Relaxed surfaces of CuGa2AsSe2 (I-4m2)

Miller indices refer to the conventional cell with roughly a = 4.0 Å, c = 17.0 Å. A slab's termination, or an adsorbate's site, needn't be the most stable one. Unless it was free, the lattice is the bulk crystal's, which may come from another functional.

A (116) slab (6 As, 6 Cu, 12 Ga and 12 Se atoms), relaxed in r2SCAN+rVV10:
36
Lattice="5.5817 0 0 0 11.8754 0 0 0 24.1147" pbc="T T F"
Se 4.055 3.983 6.806
As 4.29 0.11 6.858
Se 4.291 7.964 7.027
Ga 3.058 2.047 7.633
Ga 3.172 10.012 7.585
Cu 3.193 5.964 7.655
Cu 5.266 4.049 8.843
Ga 5.486 0.05 9.005
Se 1.308 5.889 9.051
Ga 5.578 7.928 9.09
As 1.351 9.954 9.146
Se 1.202 2.123 9.156
Cu 2.715 2.024 11.02
Se 4.11 3.984 10.975
Se 4.147 0.101 11.096
Ga 2.71 5.99 11.064
As 4.125 7.978 11.054
Ga 2.738 9.983 11.152
Se 1.356 2.006 13.019
Ga 5.529 3.999 12.963
Cu 5.506 0.083 13.095
As 1.334 6.004 13.06
Ga 5.501 7.992 13.051
Se 1.32 9.998 13.14
As 4.142 4.028 14.969
Ga 2.787 6.055 15.025
Se 3.993 11.86 14.958
Ga 2.695 2.057 15.11
Se 4.098 8.093 15.064
Cu 2.476 9.933 15.272
Ga 0.267 0.06 16.482
Ga 0.381 3.97 16.53
Cu 0.402 8.018 16.46
Se 1.5 6.018 17.088
As 1.499 1.997 17.257
Se 1.264 9.999 17.309

A (100) slab (6 As, 6 Cu, 12 Ga and 12 Se atoms), relaxed in r2SCAN+rVV10:
36
Lattice="3.9469 0 0 0 16.8435 0 0 0 24.0072" pbc="T T F"
As 1.973 4.371 6.738
Se 1.973 9.7 6.808
Se 1.973 15.307 6.966
Ga 0 5.469 7.561
Cu 0 16.361 7.635
Ga 0 10.756 7.693
Ga 1.973 2.982 8.778
Se 0 1.509 8.874
Ga 1.973 14.047 8.92
Cu 1.973 8.689 9.014
Se 0 7.268 9.168
As 0 12.604 9.181
Cu 0 0.067 10.809
As 1.973 4.323 10.869
Se 1.973 15.524 10.902
Ga 0 5.738 11.107
Se 1.973 9.813 11.151
Ga 0 11.28 11.226
Ga 1.973 2.858 12.781
Se 0 1.392 12.856
Ga 1.973 14.16 12.9
Se 0 7.102 13.105
As 0 12.745 13.138
Cu 1.973 8.488 13.199
As 1.973 4.183 14.826
Se 1.973 15.689 14.839
Cu 0 0.268 14.993
Ga 0 5.625 15.087
Se 1.973 9.931 15.133
Ga 0 11.404 15.229
Ga 1.973 2.334 16.314
Cu 1.973 7.939 16.372
Ga 1.973 13.89 16.446
Se 0 6.885 17.041
Se 0 1.279 17.199
As 0 12.793 17.269

A (001) slab (4 As, 4 Cu, 8 Ga and 8 Se atoms), relaxed in r2SCAN+rVV10:
24
Lattice="5.5817 0 0 0 5.5817 0 0 0 30.9835" pbc="T T F"
Cu 0 0 8.209
Se 4.016 1.566 8.37
Se 1.566 4.016 8.37
Ga 2.791 0 9.845
Ga 0 2.791 9.845
As 1.38 1.38 11.277
As 4.202 4.202 11.277
Ga 0 0 12.711
Ga 2.791 2.791 12.671
Se 4.179 1.403 14.143
Se 1.403 4.179 14.143
Cu 2.791 0 15.492
Cu 0 2.791 15.492
Se 1.388 1.388 16.841
Se 4.194 4.194 16.841
Ga 0 0 18.313
Ga 2.791 2.791 18.272
As 4.171 1.411 19.706
As 1.411 4.171 19.706
Ga 2.791 0 21.139
Ga 0 2.791 21.139
Se 1.225 1.225 22.614
Se 4.357 4.357 22.614
Cu 2.791 2.791 22.775

A (101) slab (4 As, 4 Cu, 8 Ga and 8 Se atoms), relaxed in r2SCAN+rVV10 with the first 8 atoms held:
24
Lattice="3.9469 0 0 -1.9734 8.6499 0 0 0 28.5652" pbc="T T F"
Se 0 5.537 12.219
Cu 1.973 6.849 12.527
As 1.973 2.299 13.487
Ga 0 3.674 13.81
Se 1.973 7.711 14.756
Ga 1.973 0.473 15.086
Se 0 4.636 16.062
Cu 1.973 5.949 16.369
Se 0 0.803 6.847
Ga 1.973 1.772 7.797
Se 0 6.382 8.249
Cu 1.973 7.685 8.605
As 1.973 3.228 9.686
Ga 0 4.698 9.865
Se 1.973 8.601 10.874
Ga 1.973 1.349 11.254
As 1.973 1.357 17.366
Ga 0 2.749 17.572
Se 1.973 6.889 18.598
Ga 0 8.272 19.102
Cu 1.973 4.861 19.655
Se 0 3.696 19.891
Ga 0 1.558 20.99
As 1.973 0.289 21.473

A (110) slab (10 As, 10 Cu, 20 Ga and 20 Se atoms), relaxed in r2SCAN+rVV10:
60
Lattice="5.5817 0 0 0 16.8435 0 0 0 28.0943" pbc="T T F"
Cu 0 0 8.321
Se 4.075 1.658 8.319
As 1.594 4.131 8.276
As 3.988 12.713 8.276
Se 1.506 15.185 8.319
Ga 0.084 5.848 8.513
Se 3.861 7.218 8.461
Se 1.721 9.626 8.461
Ga 5.498 10.995 8.513
Cu 2.791 0 9.547
Ga 0.045 2.765 9.744
Ga 5.536 14.079 9.744
Cu 0 8.422 9.775
Ga 2.721 5.504 9.97
Ga 2.861 11.34 9.97
Se 1.45 1.331 11.168
Se 4.132 15.512 11.168
As 4.272 4.189 11.274
Se 1.352 7.07 11.299
Se 4.23 9.773 11.299
As 1.31 12.654 11.274
Cu 0 0 12.523
Ga 2.782 2.775 12.592
Ga 2.799 14.069 12.592
Ga 5.548 5.621 12.738
Cu 2.791 8.422 12.687
Ga 0.034 11.223 12.738
Se 4.186 1.324 13.988
As 1.445 4.211 14.047
As 4.137 12.633 14.047
Se 1.396 15.52 13.988
Se 4.186 7.098 14.106
Se 1.396 9.746 14.106
Cu 2.791 0 15.407
Ga 5.548 2.801 15.356
Ga 0.034 14.042 15.356
Ga 2.782 5.647 15.503
Ga 2.799 11.197 15.503
Cu 0 8.422 15.571
Se 1.352 1.351 16.795
As 4.272 4.232 16.821
As 1.31 12.611 16.821
Se 4.23 15.492 16.795
Se 1.45 7.091 16.926
Se 4.132 9.753 16.926
Ga 2.721 2.918 18.124
Ga 2.861 13.926 18.124
Cu 0 0 18.319
Ga 0.045 5.657 18.351
Ga 5.536 11.186 18.351
Cu 2.791 8.422 18.548
Se 3.861 1.204 19.633
Ga 0.084 2.574 19.581
Ga 5.498 14.27 19.581
Se 1.721 15.64 19.633
As 1.594 4.291 19.819
Se 4.075 6.763 19.775
Cu 0 8.422 19.773
Se 1.506 10.08 19.775
As 3.988 12.552 19.819

A (213) slab (7 As, 7 Cu, 14 Ga and 14 Se atoms), relaxed in r2SCAN+rVV10 with the first 18 atoms held:
42
Lattice="8.8721 0 0 0.8779 8.7817 0 0 0 24.6834" pbc="T T F"
Ga 0.9 0.797 10.438
Cu 7.116 3.723 10.44
Ga 4.46 6.65 10.443
Se 8.835 7.986 10.845
Se 5.398 2.121 10.878
As 2.68 5.054 10.861
Cu 6.238 0.263 12.124
Ga 3.582 3.19 12.127
Ga 0.9 6.119 12.122
As 1.802 1.594 12.545
Se 7.957 4.526 12.528
Se 5.398 7.443 12.562
Ga 8.895 2.659 13.805
Cu 6.238 5.585 13.808
Ga 3.582 8.511 13.811
Se 7.079 1.066 14.212
Se 4.52 3.983 14.246
As 1.802 6.915 14.229
As 3.716 3.134 7.242
Se 0.751 5.953 7.264
Ga 1.342 8.384 7.348
Se 5.977 0.189 7.391
Cu 7.64 1.634 7.879
Ga 5.869 3.556 8.248
Ga 2.109 4.435 8.554
Cu 8.125 7.313 8.613
Ga 4.192 1.214 8.674
As 3.377 8.358 9.063
Se 9.046 2.809 9.25
Se 6.378 5.742 9.254
Ga 2.71 5.092 15.516
Ga 8.986 8.005 15.583
Cu 5.681 2.361 15.668
Se 3.777 0.67 15.821
Se 7.067 6.452 15.949
As 0.892 3.425 16
Cu 4.968 7.253 16.593
Ga 1.619 1.207 16.722
Ga 7.566 4.213 16.753
Se 3.099 6.346 17.62
As 1.356 8.16 17.774
Se 5.964 3.111 17.877
